Relaxed structures from a DFT study of a Ga dangling bond (backed by three N) near the interface of Si3N4 on the polar faces of Al0.25Ga0.75N

They can include metastable forms and reference structures, such as a clean host or a free molecule. Learned potentials proposed many of the starting structures, and made any amorphous part.

A reaction's end (Al20Ga55H22N146Si50, net moment 1 μB), relaxed in r2SCAN:
293
Lattice="11.4786 0 0 -0.4415 11.4701 0 -0.3003 -0.2072 23.7841" pbc="T T T"
H 7.275 10.318 0.018
N 10.196 1.201 0.475
N 0.041 6.632 0.54
N 9.173 4.409 0.681
N 6.99 1.981 0.78
N 3.831 2.716 0.834
N 0.749 3.523 0.839
N 6.089 5.028 0.767
N 2.126 8.899 0.835
N 10.562 9.682 0.816
N 4.303 11.081 0.776
N 1.635 0.418 0.943
N 3.102 5.806 0.942
N 8.303 7.372 0.917
N 5.244 8.043 0.906
N 7.468 10.424 1.004
Ga 8.741 2.499 1.241
Ga 10.139 7.858 1.328
Al 9.25 10.969 1.31
Ga 6.536 0.279 1.421
Ga 3.359 0.895 1.435
Al 0.404 1.68 1.353
Ga 5.688 3.189 1.396
Ga 10.95 4.873 1.399
Ga 7.834 5.573 1.444
Al 4.763 6.27 1.447
Ga 1.791 7.05 1.37
Al 0.84 10.189 1.408
Ga 2.578 4.099 1.454
Ga 6.986 8.634 1.54
Ga 3.902 9.331 1.491
N 9.229 10.939 3.228
N 0.359 1.756 3.269
N 8.791 2.515 3.25
N 10.965 4.847 3.31
N 10.103 7.843 3.288
N 0.862 10.076 3.319
N 6.529 0.207 3.369
N 3.492 0.955 3.381
N 5.664 3.322 3.354
N 2.577 4.057 3.402
N 7.825 5.548 3.367
N 4.826 6.33 3.369
N 1.737 7.113 3.367
N 6.949 8.614 3.448
N 3.899 9.321 3.417
Ga 1.685 0.446 3.916
Ga 10.099 1.243 3.939
Ga 6.999 2.014 3.93
Ga 9.202 4.287 3.949
Al 3.043 5.83 3.921
Ga 10.548 9.65 3.925
Ga 3.904 2.755 3.985
Ga 0.806 3.519 3.963
Al 6.088 5.057 3.972
Ga -0.031 6.611 3.988
Ga 8.333 7.344 3.974
Al 5.218 8.079 4.011
Al 2.139 8.856 3.992
Ga 7.457 10.435 3.967
Ga 4.346 11.144 4.031
N 3.001 5.844 5.847
N 1.697 0.46 5.889
N 10.1 1.228 5.892
N 6.991 1.958 5.902
N 3.899 2.752 5.927
N 0.777 3.545 5.919
N 9.254 4.3 5.899
N 6.108 5.043 5.858
N -0.028 6.56 5.938
N 8.338 7.36 5.91
N 5.194 8.13 5.891
N 2.168 8.851 5.893
N 10.537 9.652 5.877
N 7.426 10.457 5.919
N 4.373 11.129 5.982
Al 6.551 0.214 6.531
Ga 8.765 2.499 6.514
Ga 5.672 3.259 6.535
Ga 2.574 4.052 6.52
Al 10.984 4.804 6.517
Ga 7.875 5.558 6.496
Ga 4.776 6.321 6.518
Al 1.724 7.095 6.49
Ga 10.115 7.874 6.529
Ga 6.98 8.644 6.503
Al 3.897 9.366 6.522
Ga 0.834 10.142 6.543
Ga 9.215 10.918 6.542
Ga 3.459 0.965 6.558
Ga 0.389 1.738 6.555
N 6.543 0.216 8.436
N 10.991 4.795 8.411
N 7.829 5.554 8.431
N 1.73 7.094 8.38
N 6.95 8.627 8.447
N 3.926 9.33 8.412
N 3.431 1.002 8.52
N 0.427 1.7 8.527
N 8.765 2.501 8.458
N 5.635 3.284 8.494
N 2.617 4.007 8.481
N 4.83 6.317 8.476
N 10.109 7.912 8.471
N 0.851 10.185 8.513
N 9.22 10.919 8.495
Ga 9.202 4.314 9.029
Ga -0.036 6.605 9.025
Ga 8.318 7.361 9.015
Al 5.227 8.092 9.03
Ga 10.099 1.238 9.115
Ga 6.987 1.998 9.096
Al 3.902 2.757 9.104
Ga 0.843 3.524 9.12
Al 6.11 5.034 9.051
Ga 3.024 5.813 9.094
Ga 2.159 8.855 9.112
Ga 7.436 10.409 9.084
Ga 4.315 11.135 9.065
Al 1.73 0.444 9.152
Ga 10.564 9.693 9.188
N 6.13 5.004 10.943
N -0.015 6.647 10.948
N 8.346 7.383 10.923
N 5.216 8.09 10.917
N 3.905 2.765 11.008
N 9.194 4.316 10.952
N 2.966 5.835 11.041
N 7.446 10.414 11.044
N 4.268 11.052 11.006
N 1.71 0.427 11.069
N 10.101 1.305 11.069
N 7.05 1.98 11.069
N 0.811 3.51 11.111
N 2.187 8.801 11.08
N 10.564 9.754 11.207
Ga 10.963 4.875 11.523
Ga 6.475 0.163 11.588
Al 0.412 1.711 11.627
Al 8.8 2.581 11.583
Ga 5.678 3.234 11.637
Ga 7.86 5.623 11.583
Ga 4.784 6.274 11.557
Ga 10.1 7.903 11.604
Ga 6.989 8.601 11.565
Al 3.933 9.27 11.608
Ga 3.482 0.977 11.708
Al 1.674 7.067 11.678
Ga 2.595 4.046 11.796
Ga 9.146 11.032 11.766
Ga 0.946 10.106 11.864
H 1.507 1.929 13.083
H 0.229 1.335 13.247
H 3.876 1.149 13.307
N 6.089 -0.032 13.412
N 8.957 2.946 13.389
N 10.793 5.206 13.454
N 8.075 5.774 13.498
N 5.011 6.117 13.453
N 1.391 7.159 13.55
N 9.991 7.822 13.498
N 6.979 8.287 13.452
N 4.055 8.698 13.558
N 5.569 3.155 13.715
N 2.946 4.304 13.666
N 9.014 -0.001 13.808
N 1.571 9.841 13.818
H -0.017 4.54 13.873
Si 9.147 4.57 13.937
H 4.262 9.634 13.947
H 6.538 3.392 13.955
Si 8.393 7.419 14.008
Si 5.487 7.625 14.044
Si -0.215 6.846 14.119
Si 4.555 4.665 14.21
H 0.429 2.651 14.339
Si 2.381 8.35 14.318
Si 5.544 1.318 14.399
H 9.312 10.973 14.36
Si 6.946 11.184 14.485
Si 8.816 1.723 14.567
N 0.536 3.398 15.021
N 7.226 1.387 15.116
Si 2.166 3.902 15.121
Si 0.881 10.604 15.113
N 1.502 0.808 15.382
N 10.656 10.643 15.543
N 9.188 4.326 15.606
N 3.358 2.733 15.702
N 8.46 7.859 15.717
N 4.635 0.448 15.764
N 10.075 1.838 15.777
N 5.683 7.657 15.757
N 6.582 10.179 15.792
N 4.703 4.833 15.944
N -0.388 6.793 15.872
Si 10.595 3.46 16.041
N 2.801 8.05 16.008
Si -0.124 0.805 16.146
Si 3.008 1.174 16.145
H 9.024 5.12 16.21
N 1.943 5.253 16.252
Si 7.03 8.591 16.298
Si 4.531 3.34 16.832
Si 9.8 7.586 16.753
Si 4.365 7.929 16.75
N 1.278 10.027 16.754
Si 5.258 10.864 16.776
H 6.403 2.049 16.908
Si 0.493 5.753 17.01
Si 3.439 5.392 17.055
Si -0.372 10.198 17.162
N 4.24 9.574 17.393
N 11.061 4.212 17.477
Si 2.503 9.167 17.454
N 5.687 2.357 17.573
H 6.805 6.047 17.695
N 2.584 1.351 17.793
N 10.296 8.915 17.802
N -0.156 0.316 17.869
N 9.392 6.436 17.947
N 6.848 0.121 18.032
N 4.049 6.701 17.953
N 7.079 8.766 18.012
N 3.489 4 18.052
H 2.026 0.616 18.199
N 0.6 6.746 18.447
H 8.737 2.139 18.513
Si 7.922 5.993 18.652
Si 7.365 10.36 18.737
Si 2.662 2.733 18.794
Si 10.054 3.887 18.917
Si 5.912 1.278 19.006
N 9.634 2.206 18.988
N 8.348 4.429 19.2
Si 10.561 6.512 19.23
N 2.1 8.85 19.192
Si 10.352 0.684 19.285
N 8.97 10.67 19.369
Si 10.104 9.296 19.504
Si 6.495 8.126 19.576
Si 4.268 6.28 19.677
N 4.972 -0.059 19.811
N 1.286 3.028 19.823
Si 1.6 7.268 19.797
N 10.922 4.979 19.94
N 3.797 2.308 19.987
N 5.419 4.906 20.02
N 2.559 5.86 20.131
N 7.493 6.863 20.106
N 4.887 7.925 20.128
N 6.39 2.48 20.227
N 9.896 7.77 20.178
N 6.633 9.755 20.176
Si 7.103 4.047 20.296
N 2.135 0.319 20.368
Si 1.712 10.064 20.438
Si 1.118 4.654 20.472
N -0.034 9.889 20.459
Si 4.886 3.374 20.611
Si 3.768 0.745 20.652
Si 4.776 9.74 20.659
Si 1.121 1.598 20.91
N 10.981 0.936 21.003
H -0.393 10.703 20.975
Si 8.689 7.374 21.328
N 0.702 7.37 21.42
H 0.161 8.234 21.379
N 3.133 9.879 21.533
Si 7.255 10.096 21.774
N 8.362 0.286 22.017
N 7.344 4.321 22.036
N 0.771 4.83 22.186
N 9.542 6.031 22.221
N 8.202 8.749 22.18
N 4.067 0.944 22.332
N 4.504 3.65 22.27
N 5.526 10.15 22.264
H 7.558 0.83 22.355
Si 9.802 1.258 22.377
N 1.663 2.298 22.397
N 10.104 3.038 22.38
H 5.47 6.144 22.395
Si -0.166 6.244 22.503
Si 8.954 4.406 22.69
Si 5.761 4.753 22.797
Si 4.045 10.83 22.811
Si 3.419 2.415 22.897
Si 0.366 3.351 22.899
H 1.901 8.672 23.598
H 10.209 9.452 23.576
H 7.944 7.323 23.69
H 4.974 7.895 23.669

A reaction's end (Al20Ga55H22N146Si50, net moment 1 μB), relaxed in HSE06:
293
Lattice="11.4786 0 0 -0.4415 11.4701 0 -0.3003 -0.2072 23.7841" pbc="T T T"
H 7.298 10.315 0.019
N 10.199 1.202 0.474
N 0.04 6.632 0.533
N 9.174 4.409 0.678
N 6.992 1.981 0.799
N 3.832 2.716 0.831
N 0.751 3.524 0.836
N 6.09 5.027 0.764
N 2.124 8.9 0.844
N 10.564 9.682 0.826
N 4.305 11.077 0.77
N 8.307 7.373 0.919
N 5.245 8.042 0.914
N 1.637 0.417 0.956
N 3.101 5.807 0.96
N 7.472 10.421 1.006
Ga 8.744 2.499 1.243
Ga 10.141 7.859 1.333
Al 9.253 10.97 1.318
Ga 6.539 0.274 1.421
Ga 3.364 0.895 1.435
Al 0.407 1.68 1.356
Ga 5.688 3.191 1.396
Ga 10.952 4.873 1.393
Ga 7.834 5.574 1.442
Ga 1.789 7.051 1.373
Al 0.84 10.19 1.422
Ga 2.58 4.096 1.457
Al 4.764 6.268 1.453
Ga 6.989 8.631 1.543
Ga 3.902 9.33 1.494
N 9.23 10.937 3.234
N 0.36 1.756 3.272
N 8.794 2.516 3.251
N 10.965 4.847 3.306
N 10.104 7.84 3.292
N 0.863 10.076 3.329
N 6.529 0.204 3.369
N 3.496 0.955 3.381
N 5.663 3.321 3.354
N 2.576 4.054 3.403
N 7.827 5.546 3.365
N 4.828 6.328 3.373
N 1.734 7.112 3.369
N 6.951 8.612 3.45
N 3.899 9.32 3.419
Ga 1.689 0.447 3.915
Ga 10.1 1.242 3.94
Ga 7 2.013 3.924
Ga 9.205 4.287 3.95
Al 3.043 5.828 3.919
Ga 10.549 9.646 3.929
Ga 3.905 2.755 3.987
Ga 0.804 3.521 3.964
Al 6.09 5.055 3.973
Ga -0.032 6.607 3.992
Ga 8.333 7.341 3.977
Al 5.218 8.077 4.011
Al 2.14 8.852 3.995
Ga 7.456 10.434 3.966
Ga 4.347 11.143 4.033
N 3.001 5.841 5.847
N 1.697 0.46 5.889
N 10.1 1.226 5.892
N 6.99 1.958 5.895
N 3.897 2.749 5.929
N 0.777 3.543 5.918
N 9.255 4.299 5.899
N 6.11 5.04 5.858
N -0.029 6.556 5.941
N 8.338 7.358 5.912
N 5.196 8.125 5.89
N 2.166 8.849 5.895
N 10.539 9.648 5.879
N 7.427 10.452 5.916
N 4.372 11.127 5.983
Al 6.554 0.212 6.524
Ga 8.763 2.498 6.509
Ga 5.671 3.256 6.532
Ga 2.571 4.05 6.522
Al 10.986 4.799 6.524
Ga 7.876 5.556 6.497
Ga 4.776 6.317 6.513
Al 1.725 7.091 6.489
Ga 10.116 7.871 6.533
Ga 6.979 8.642 6.502
Al 3.897 9.359 6.516
Ga 0.835 10.144 6.544
Ga 9.214 10.914 6.539
Ga 3.456 0.963 6.562
Ga 0.388 1.737 6.554
N 6.548 0.215 8.425
N 8.758 2.502 8.45
N 10.995 4.787 8.421
N 7.83 5.551 8.432
N 1.729 7.092 8.38
N 6.95 8.623 8.446
N 3.925 9.318 8.403
N 3.43 0.997 8.526
N 0.42 1.698 8.525
N 5.633 3.28 8.49
N 2.612 4.005 8.484
N 4.83 6.31 8.472
N 10.109 7.907 8.474
N 0.85 10.186 8.515
N 9.217 10.91 8.489
Ga 9.201 4.308 9.028
Ga -0.035 6.6 9.025
Ga 8.317 7.357 9.015
Al 5.227 8.084 9.025
Ga 4.324 11.122 9.041
Ga 10.088 1.233 9.098
Ga 6.984 1.997 9.09
Al 3.9 2.757 9.104
Ga 0.845 3.511 9.135
Al 6.109 5.029 9.052
Ga 3.025 5.813 9.09
Ga 2.158 8.854 9.106
Ga 7.433 10.406 9.081
Al 1.72 0.448 9.162
Ga 10.564 9.691 9.188
N 6.132 4.995 10.944
N -0.015 6.639 10.95
N 8.346 7.379 10.924
N 5.22 8.075 10.913
N 10.063 1.294 11.037
N 3.902 2.774 11.009
N 9.197 4.313 10.951
N 2.968 5.846 11.037
N 7.441 10.408 11.044
N 4.301 11.014 10.974
N 1.689 0.445 11.081
N 7.039 1.978 11.062
N 0.82 3.49 11.14
N 2.182 8.806 11.075
N 10.563 9.752 11.207
Ga 10.968 4.864 11.527
Ga 6.476 0.162 11.589
Al 0.347 1.694 11.637
Al 8.788 2.578 11.574
Ga 5.672 3.226 11.638
Ga 7.862 5.619 11.581
Ga 4.789 6.268 11.556
Ga 10.1 7.899 11.603
Ga 6.988 8.595 11.562
Al 3.934 9.253 11.594
Ga 3.514 0.937 11.681
Al 1.67 7.074 11.676
Ga 9.139 11.027 11.749
Ga 2.604 4.068 11.788
Ga 0.948 10.118 11.862
H 0.118 1.431 13.212
H 2.595 1.992 13.34
N 6.096 0.013 13.421
H 1.881 1.748 13.43
N 8.948 2.947 13.381
N 10.795 5.205 13.454
N 8.078 5.772 13.495
N 5.028 6.118 13.452
N 1.385 7.165 13.548
N 9.987 7.817 13.496
N 6.981 8.289 13.453
N 4.053 8.695 13.552
N 5.579 3.163 13.736
N 2.954 4.337 13.667
N 9.024 0.005 13.806
N 1.567 9.84 13.822
H -0.019 4.541 13.877
Si 9.152 4.569 13.928
H 4.256 9.632 13.933
H 6.548 3.419 13.954
Si 8.392 7.414 14.007
Si 5.489 7.629 14.04
Si -0.22 6.845 14.116
Si 4.556 4.678 14.219
H 0.424 2.657 14.313
Si 2.379 8.353 14.314
Si 5.621 1.356 14.445
H 9.321 10.981 14.357
Si 6.959 11.188 14.486
Si 8.847 1.725 14.562
N 0.552 3.398 15.007
N 7.266 1.389 15.142
Si 2.173 3.924 15.121
Si 0.884 10.597 15.123
N 1.514 0.796 15.411
N 10.661 10.649 15.545
N 9.202 4.32 15.595
N 3.359 2.746 15.695
N 8.458 7.857 15.716
N 4.657 0.481 15.763
N 10.099 1.843 15.771
N 5.684 7.663 15.753
N 6.587 10.185 15.792
N -0.393 6.793 15.869
Si 10.614 3.465 16.028
N 4.694 4.844 15.952
N 2.805 8.051 16.005
Si -0.109 0.805 16.15
Si 3.023 1.186 16.15
H 9.036 5.11 16.203
N 1.938 5.26 16.259
Si 7.03 8.595 16.293
Si 4.368 7.937 16.745
Si 4.524 3.349 16.835
Si 9.798 7.585 16.752
N 1.272 10.013 16.756
Si 5.264 10.873 16.775
H 6.404 2.06 16.925
Si 0.482 5.757 17.009
Si 3.432 5.402 17.06
Si -0.375 10.198 17.163
Si 2.504 9.162 17.449
N 4.236 9.583 17.377
N 11.062 4.218 17.47
N 5.677 2.364 17.577
H 6.806 6.056 17.698
N 2.593 1.362 17.794
N 10.287 8.915 17.797
N -0.151 0.315 17.871
N 9.397 6.434 17.946
N 6.838 0.129 18.033
N 4.046 6.712 17.953
N 7.075 8.775 18.008
N 3.488 4.009 18.056
H 2.026 0.629 18.191
N 0.597 6.752 18.443
H 8.739 2.147 18.533
Si 7.926 5.998 18.652
Si 7.36 10.367 18.732
Si 2.67 2.737 18.8
Si 10.057 3.895 18.909
Si 5.896 1.287 19.009
N 9.647 2.214 18.983
N 8.351 4.435 19.201
Si 10.563 6.519 19.231
N 2.106 8.848 19.188
Si 10.357 0.688 19.284
N 8.968 10.677 19.36
Si 10.099 9.301 19.495
Si 6.496 8.13 19.57
Si 4.268 6.286 19.673
N 4.975 -0.058 19.811
N 1.296 3.035 19.827
Si 1.598 7.269 19.789
N 10.928 4.984 19.934
N 3.81 2.301 19.984
N 5.418 4.913 20.029
N 2.558 5.865 20.126
N 7.492 6.866 20.102
N 4.889 7.932 20.122
N 6.392 2.492 20.223
N 9.891 7.777 20.176
N 6.633 9.759 20.171
Si 7.101 4.06 20.295
N 2.134 0.323 20.361
N -0.031 9.893 20.442
Si 1.715 10.067 20.425
Si 1.121 4.663 20.469
Si 4.891 3.374 20.614
Si 3.767 0.737 20.655
Si 4.779 9.747 20.652
Si 1.125 1.604 20.907
N 10.986 0.938 21.002
H -0.386 10.706 20.957
Si 8.685 7.376 21.323
N 0.692 7.365 21.401
H 0.146 8.224 21.351
N 3.137 9.894 21.519
Si 7.257 10.095 21.768
N 8.371 0.278 22.024
N 7.344 4.326 22.034
N 0.769 4.83 22.183
N 9.54 6.031 22.215
N 8.193 8.744 22.177
H 7.567 0.826 22.346
N 4.064 0.943 22.333
N 4.506 3.647 22.27
N 5.528 10.153 22.255
Si 9.809 1.256 22.38
N 1.665 2.3 22.395
N 10.106 3.035 22.384
H 5.461 6.141 22.395
Si -0.172 6.24 22.494
Si 8.955 4.406 22.689
Si 5.761 4.751 22.794
Si 4.049 10.831 22.805
Si 3.419 2.415 22.895
Si 0.365 3.351 22.896
H 1.893 8.682 23.608
H 10.217 9.457 23.588
H 7.953 7.328 23.694
H 4.974 7.886 23.679

A reaction's end (Al20Ga55H22N146Si50, net moment 1 μB), relaxed in HSE06:
293
Lattice="11.4786 0 0 -0.4415 11.4701 0 -0.3003 -0.2072 23.7841" pbc="T T T"
H 7.301 10.314 0.02
N 10.199 1.202 0.474
N 0.04 6.632 0.534
N 9.174 4.409 0.678
N 6.993 1.98 0.8
N 3.833 2.715 0.831
N 0.752 3.523 0.836
N 6.09 5.027 0.764
N 2.125 8.901 0.844
N 10.565 9.682 0.827
N 4.306 11.077 0.77
N 8.307 7.373 0.92
N 5.246 8.042 0.914
N 1.638 0.417 0.958
N 3.102 5.807 0.962
N 7.473 10.421 1.007
Ga 8.745 2.499 1.244
Ga 10.142 7.859 1.333
Al 9.254 10.97 1.32
Ga 6.54 0.274 1.421
Ga 3.365 0.894 1.435
Al 0.407 1.679 1.356
Ga 5.689 3.191 1.396
Ga 10.953 4.873 1.393
Ga 7.834 5.574 1.442
Ga 1.789 7.051 1.372
Al 0.841 10.19 1.423
Ga 2.58 4.095 1.456
Al 4.765 6.269 1.454
Ga 6.989 8.632 1.546
Ga 3.903 9.329 1.494
N 9.23 10.938 3.236
N 0.36 1.757 3.272
N 8.794 2.515 3.252
N 10.966 4.847 3.307
N 10.104 7.841 3.293
N 0.864 10.075 3.33
N 6.531 0.205 3.37
N 3.497 0.955 3.381
N 5.665 3.321 3.355
N 2.578 4.054 3.403
N 7.828 5.547 3.365
N 4.829 6.329 3.374
N 1.735 7.113 3.369
N 3.901 9.321 3.419
N 6.951 8.614 3.453
Ga 1.69 0.447 3.914
Ga 10.101 1.243 3.941
Ga 7.001 2.013 3.928
Ga 9.204 4.287 3.949
Al 3.044 5.829 3.918
Ga 10.549 9.647 3.93
Ga 3.907 2.755 3.986
Ga 0.806 3.521 3.963
Al 6.091 5.055 3.974
Ga -0.031 6.609 3.99
Ga 8.333 7.341 3.978
Al 5.219 8.078 4.014
Al 2.143 8.853 3.996
Ga 7.457 10.435 3.97
Ga 4.349 11.142 4.034
N 3.003 5.842 5.845
N 1.699 0.459 5.889
N 10.101 1.227 5.894
N 6.993 1.957 5.901
N 3.9 2.75 5.927
N 0.778 3.544 5.918
N 9.254 4.299 5.899
N 6.11 5.041 5.86
N -0.028 6.559 5.939
N 8.338 7.359 5.913
N 5.197 8.128 5.894
N 2.17 8.849 5.896
N 10.538 9.65 5.881
N 7.428 10.455 5.922
N 4.375 11.128 5.984
Al 6.553 0.212 6.533
Ga 8.766 2.497 6.514
Ga 5.673 3.257 6.534
Ga 2.575 4.051 6.518
Al 10.985 4.802 6.518
Ga 7.876 5.557 6.497
Ga 4.777 6.319 6.516
Al 1.727 7.091 6.489
Ga 10.116 7.872 6.532
Ga 6.98 8.644 6.506
Al 3.899 9.363 6.523
Ga 0.836 10.142 6.541
Ga 9.216 10.917 6.544
Ga 3.46 0.963 6.558
Ga 0.39 1.736 6.553
N 6.544 0.214 8.437
N 10.991 4.793 8.412
N 7.83 5.552 8.433
N 1.731 7.091 8.38
N 6.951 8.626 8.45
N 3.928 9.327 8.413
N 3.433 0.999 8.518
N 0.427 1.698 8.525
N 8.765 2.499 8.458
N 5.636 3.281 8.492
N 2.617 4.006 8.478
N 4.83 6.314 8.475
N 10.108 7.909 8.473
N 0.851 10.181 8.51
N 9.22 10.917 8.497
Ga 9.201 4.31 9.028
Ga -0.035 6.603 9.023
Ga 8.317 7.358 9.017
Al 5.228 8.088 9.03
Al 1.731 0.441 9.146
Ga 10.099 1.236 9.113
Ga 6.987 1.997 9.095
Al 3.901 2.756 9.103
Ga 0.845 3.523 9.114
Al 6.109 5.031 9.052
Ga 3.025 5.81 9.095
Ga 2.16 8.852 9.108
Ga 7.435 10.408 9.088
Ga 4.317 11.131 9.065
Ga 10.565 9.691 9.188
N 6.129 4.999 10.944
N -0.016 6.644 10.948
N 8.345 7.379 10.925
N 5.217 8.083 10.918
N 3.905 2.762 11.005
N 9.195 4.314 10.952
N 2.965 5.831 11.041
N 4.272 11.046 11.005
N 1.709 0.42 11.059
N 10.102 1.304 11.067
N 7.049 1.978 11.067
N 0.81 3.51 11.102
N 2.184 8.798 11.076
N 7.447 10.413 11.05
N 10.562 9.75 11.207
Ga 10.965 4.871 11.52
Ga 6.474 0.162 11.592
Al 0.418 1.709 11.599
Al 8.801 2.579 11.58
Ga 5.675 3.229 11.633
Ga 7.86 5.619 11.582
Ga 4.782 6.268 11.558
Ga 10.099 7.898 11.604
Ga 6.988 8.597 11.566
Al 3.931 9.263 11.601
Ga 3.478 0.972 11.706
Al 1.673 7.065 11.677
Ga 2.594 4.038 11.796
Ga 9.15 11.032 11.765
Ga 0.944 10.105 11.859
H 1.428 1.911 13.082
H 0.304 1.314 13.238
H 3.821 1.13 13.3
N 6.094 -0.005 13.42
N 8.963 2.943 13.386
N 10.798 5.2 13.453
N 8.079 5.766 13.495
N 5.016 6.105 13.455
N 1.386 7.162 13.549
N 9.986 7.813 13.497
N 6.977 8.276 13.453
N 4.053 8.688 13.555
N 5.565 3.144 13.725
N 2.944 4.307 13.667
N 9.016 0.005 13.814
N 1.569 9.838 13.816
H -0.017 4.536 13.876
Si 9.156 4.566 13.93
H 4.262 9.622 13.941
H 6.532 3.39 13.956
Si 8.391 7.409 14.009
Si 5.485 7.616 14.041
Si -0.219 6.842 14.116
Si 4.548 4.659 14.216
Si 2.379 8.351 14.314
Si 5.57 1.335 14.422
H 0.443 2.645 14.356
H 9.311 10.982 14.367
Si 6.948 11.194 14.49
Si 8.828 1.726 14.57
N 0.543 3.399 15.027
N 7.241 1.392 15.131
Si 2.17 3.91 15.126
Si 0.885 10.604 15.113
N 1.509 0.808 15.383
N 10.663 10.648 15.542
N 9.194 4.321 15.598
N 3.359 2.742 15.703
N 8.457 7.855 15.716
N 4.645 0.466 15.766
N 10.088 1.84 15.775
N 5.682 7.658 15.754
N 6.582 10.183 15.792
N 4.694 4.835 15.949
N -0.394 6.789 15.869
Si 10.6 3.462 16.039
N 2.801 8.052 16.007
Si -0.113 0.806 16.146
Si 3.014 1.181 16.143
H 9.025 5.111 16.203
N 1.938 5.255 16.259
Si 7.028 8.592 16.291
Si 4.366 7.933 16.747
Si 4.525 3.343 16.838
Si 9.799 7.583 16.751
N 1.279 10.028 16.751
Si 5.261 10.87 16.775
H 6.396 2.047 16.914
Si 0.483 5.753 17.01
Si 3.433 5.396 17.058
Si -0.37 10.199 17.159
Si 2.504 9.165 17.446
N 4.237 9.579 17.381
N 11.056 4.219 17.476
N 5.678 2.356 17.574
H 6.805 6.054 17.7
N 2.582 1.36 17.788
N 10.295 8.914 17.795
N -0.152 0.315 17.867
N 9.396 6.435 17.947
N 6.837 0.125 18.032
N 4.046 6.706 17.952
N 7.075 8.772 18.007
N 3.491 4.007 18.059
H 2.025 0.625 18.194
N 0.597 6.749 18.443
H 8.734 2.148 18.543
Si 7.926 5.997 18.654
Si 7.36 10.365 18.731
Si 2.668 2.734 18.797
Si 10.056 3.895 18.915
Si 5.897 1.285 19.007
N 9.646 2.213 18.985
N 8.351 4.435 19.204
Si 10.563 6.518 19.231
N 2.103 8.849 19.184
Si 10.357 0.687 19.283
N 8.969 10.675 19.357
Si 10.101 9.3 19.492
Si 6.495 8.129 19.569
Si 4.267 6.284 19.672
N 4.975 -0.06 19.811
N 1.295 3.035 19.827
Si 1.597 7.269 19.788
N 10.927 4.984 19.938
N 3.808 2.299 19.981
N 5.418 4.911 20.029
N 2.558 5.865 20.126
N 7.492 6.865 20.104
N 4.889 7.93 20.12
N 6.39 2.49 20.221
N 9.891 7.778 20.175
N 6.634 9.758 20.17
Si 7.099 4.059 20.296
N 2.134 0.322 20.36
N -0.031 9.893 20.44
Si 1.714 10.066 20.424
Si 1.122 4.663 20.47
Si 4.888 3.372 20.611
Si 3.767 0.736 20.654
Si 4.779 9.746 20.651
Si 1.125 1.603 20.907
N 10.986 0.937 21.002
H -0.387 10.705 20.956
Si 8.685 7.376 21.323
N 0.692 7.365 21.401
H 0.146 8.224 21.351
N 3.137 9.892 21.518
Si 7.257 10.094 21.768
N 8.372 0.277 22.023
N 7.344 4.324 22.035
N 0.77 4.83 22.184
N 9.54 6.031 22.215
N 8.193 8.744 22.178
H 7.567 0.825 22.344
N 4.064 0.942 22.332
N 4.505 3.645 22.268
N 5.527 10.152 22.254
Si 9.809 1.255 22.379
N 1.664 2.299 22.395
N 10.106 3.035 22.384
H 5.461 6.14 22.395
Si -0.172 6.24 22.493
Si 8.954 4.406 22.689
Si 5.76 4.75 22.793
Si 4.049 10.83 22.804
Si 3.419 2.414 22.894
Si 0.366 3.35 22.897
H 1.893 8.683 23.609
H 10.217 9.458 23.59
H 7.952 7.33 23.695
H 4.977 7.886 23.679
